Relaxed structures: amorphous Si51B34La15 oxide

A learned potential made each cell by melting and quenching, and DFT then relaxed it at 0 K.

A cell of the glass, with its volume free (B12La6O63Si18), relaxed in r2SCAN+rVV10:
99
Lattice="10.9846 0 0 0 10.9846 0 0 0 10.9846" pbc="T T T"
O 9.204 0.266 0.268
O 6.452 6.337 0.275
B 3.698 2.572 0.521
O 3.384 9.685 0.698
B 10.579 6.079 0.828
O 3.671 1.266 0.903
O 8.652 2.805 0.861
O 3.623 3.589 1.399
O 1.289 8.752 1.356
O 2.688 6.178 1.643
B 2.517 9.212 1.635
Si 6.096 6.606 1.841
O 10.593 5.601 1.97
B 9.279 2.52 2.065
O 10.621 2.593 2.121
O 5.428 8.069 2.052
O 9.323 8.325 2.091
Si 3.51 4.959 2.274
O 5.13 5.414 2.464
O 7.425 6.528 2.789
O 1.573 1.509 2.9
O 3.065 8.935 2.881
O 5.084 10.525 3.033
O 8.485 2.084 3.096
B 0.48 2.214 3.141
Si 4.68 8.973 3.194
Si 8.581 7.61 3.302
B 6.034 0.498 3.386
O 5.669 1.804 3.365
La 0.985 7.574 3.413
O 2.976 4.371 3.692
O 7.229 0.031 3.846
La 3.402 1.614 4.187
O 8.897 4.427 4.151
O 9.741 6.866 4.213
La 6.748 3.905 4.275
O 0.686 5.202 4.336
Si 8.278 1.125 4.413
O 7.913 8.592 4.412
O 0.125 2.593 4.47
O 4.864 8.242 4.616
Si 10.051 5.323 4.719
O 9.661 0.477 4.949
O 2.928 6.453 4.959
Si 2.138 4.963 5.147
O 1.198 9.036 5.088
O 3.406 10.626 5.286
O 7.645 2.071 5.548
Si 10.808 1.45 5.574
Si 4.194 7.198 5.657
O 1.18 0.662 5.824
B 7.753 8.521 5.762
O 2.797 3.561 5.885
Si 1.981 10.187 5.875
O 5.054 2.871 6.001
O 5.341 6.07 5.96
O 10.064 5.368 6.345
O 7.63 7.287 6.364
B 3.998 3.464 6.57
O 7.278 4.664 6.638
O 7.719 9.641 6.553
O 1.46 5.364 6.692
Si 6.688 6.121 6.937
O 10.313 2.142 6.98
B 0.181 5.24 7.123
O 3.72 7.799 7.058
O 2.024 9.928 7.482
La 7.02 2.721 7.767
O 5.599 8.968 7.829
O 4.11 3.924 7.871
B 4.395 8.391 8.133
Si 7.061 9.6 8.065
O 10.922 4.87 8.441
O 6.751 0.231 8.454
O 6.343 6.418 8.502
Si 10.559 1.805 8.552
O 0.043 0.282 8.727
Si 1.373 10.307 8.885
B 0.878 4.114 9.054
O 0.723 2.771 9.203
O 8 9.053 9.225
O 9.11 2.071 9.279
O 3.845 8.323 9.344
Si 3.601 4.188 9.363
O 2.05 4.713 9.51
O 6.648 4.098 9.616
O 0.838 9.002 9.645
O 2.448 0.198 9.747
B 6.235 0.471 9.733
Si 6.066 5.552 9.863
O 4.391 5.455 9.993
O 5.075 10.886 10.096
O 3.817 2.804 10.151
La 2.244 7.23 10.417
O 6.887 1.392 10.493
O 10.713 6.679 10.695
Si 3.639 0.029 10.809
Si 8.502 1.598 10.778
La 9.683 9.078 10.822

A cell of the glass, with its volume free (B12La6O65Si19), relaxed in r2SCAN+rVV10:
102
Lattice="11.5134 0 0 0 11.5134 0 0 0 11.5134" pbc="T T T"
O 7.965 5.669 0.028
O 7.414 1.544 0.502
O 10.189 5.032 0.518
O 3.789 2.629 0.687
B 9.075 5.827 0.82
La 3.146 6.647 0.791
O 5.512 6.691 0.838
Si 0.283 4.791 1.014
O 0.313 3.22 1.304
O 0.977 11.16 1.39
O 6.049 11.311 1.449
B 6.985 0.707 1.601
La 5.537 9.126 1.62
O 10.052 1.286 1.684
O 9.12 6.651 1.889
Si 4.008 3.344 2.13
O 3.526 4.853 2.161
O 0.646 5.757 2.291
O 3.526 8.102 2.614
O 5.497 3.07 2.711
O 7.321 8.088 2.704
O 7.672 0.927 2.771
La 0.78 1.172 2.921
B 8.264 7.218 2.865
Si 9.142 1.55 2.995
O 3.011 2.577 3.245
O 9.275 3.07 3.489
B 6.066 3.559 3.872
Si 0.856 5.692 3.896
O 9.987 0.562 4.055
O 6.022 5.005 4.065
Si 3.277 7.706 4.148
O 8.716 6.714 4.158
O 1.914 6.811 4.332
B 10.056 7.01 4.346
O 10.505 8.302 4.3
O 1.322 4.209 4.384
B 4.82 5.484 4.523
O 1.592 11.239 4.462
Si 2.772 3.484 4.598
O 10.898 5.941 4.567
O 4.548 6.805 4.649
O 6.746 2.884 4.772
O 3.915 4.527 4.964
O 3.165 9.042 5.032
La 8.475 4.273 5.213
B 9.665 0.2 5.332
Si 2.07 10.154 5.521
Si 10.749 9.081 5.72
O 2.667 2.396 5.789
O 9.974 10.497 5.822
O 0.788 9.276 6.046
O 8.954 1.093 6.09
O 0.024 2.101 6.318
B 11.232 3.427 6.781
O 10.118 4.085 6.777
O 10.067 8.068 6.781
O 2.783 10.872 6.785
Si 1.544 2.332 6.921
O 0.996 3.881 7.296
Si 8.396 1.127 7.593
O 7.113 0.183 7.767
O 7.914 2.685 7.755
B 3.457 10.605 7.929
O 1.928 1.523 8.233
O 4.548 11.395 8.217
Si 10.14 8.125 8.411
O 6.103 3.993 8.478
O 3.763 5.35 8.492
O 9.491 0.7 8.747
O 10.603 9.693 8.734
B 7.103 3.153 8.759
O 3.108 9.598 8.764
O 8.571 8.088 8.928
Si 5.996 11.238 8.853
O 11.087 7.001 8.976
La 1.451 5.642 9.057
O 6.351 9.7 9.225
Si 5.069 5.008 9.291
Si 9.949 10.871 9.599
Si 1.64 2.008 9.774
O 6.054 6.219 9.786
O 0.217 2.734 9.886
Si 7.682 9.043 9.876
O 6.093 0.721 10.145
O 7.418 2.709 10.054
O 2.821 3.091 10.06
O 2.523 7.391 10.082
Si 2.817 8.969 10.229
O 8.616 10.305 10.347
O 1.895 0.725 10.699
O 1.405 9.649 10.737
O 10.952 11.458 10.726
B 6.903 1.618 10.753
O 4.722 4.258 10.752
B 3.776 3.302 11.005
Si 6.646 6.618 11.245
O 7.2 8.187 11.163
La 9.996 2.489 11.328
Si 0.958 11.066 11.33
O 1.275 5.3 11.378
O 3.934 9.068 11.386
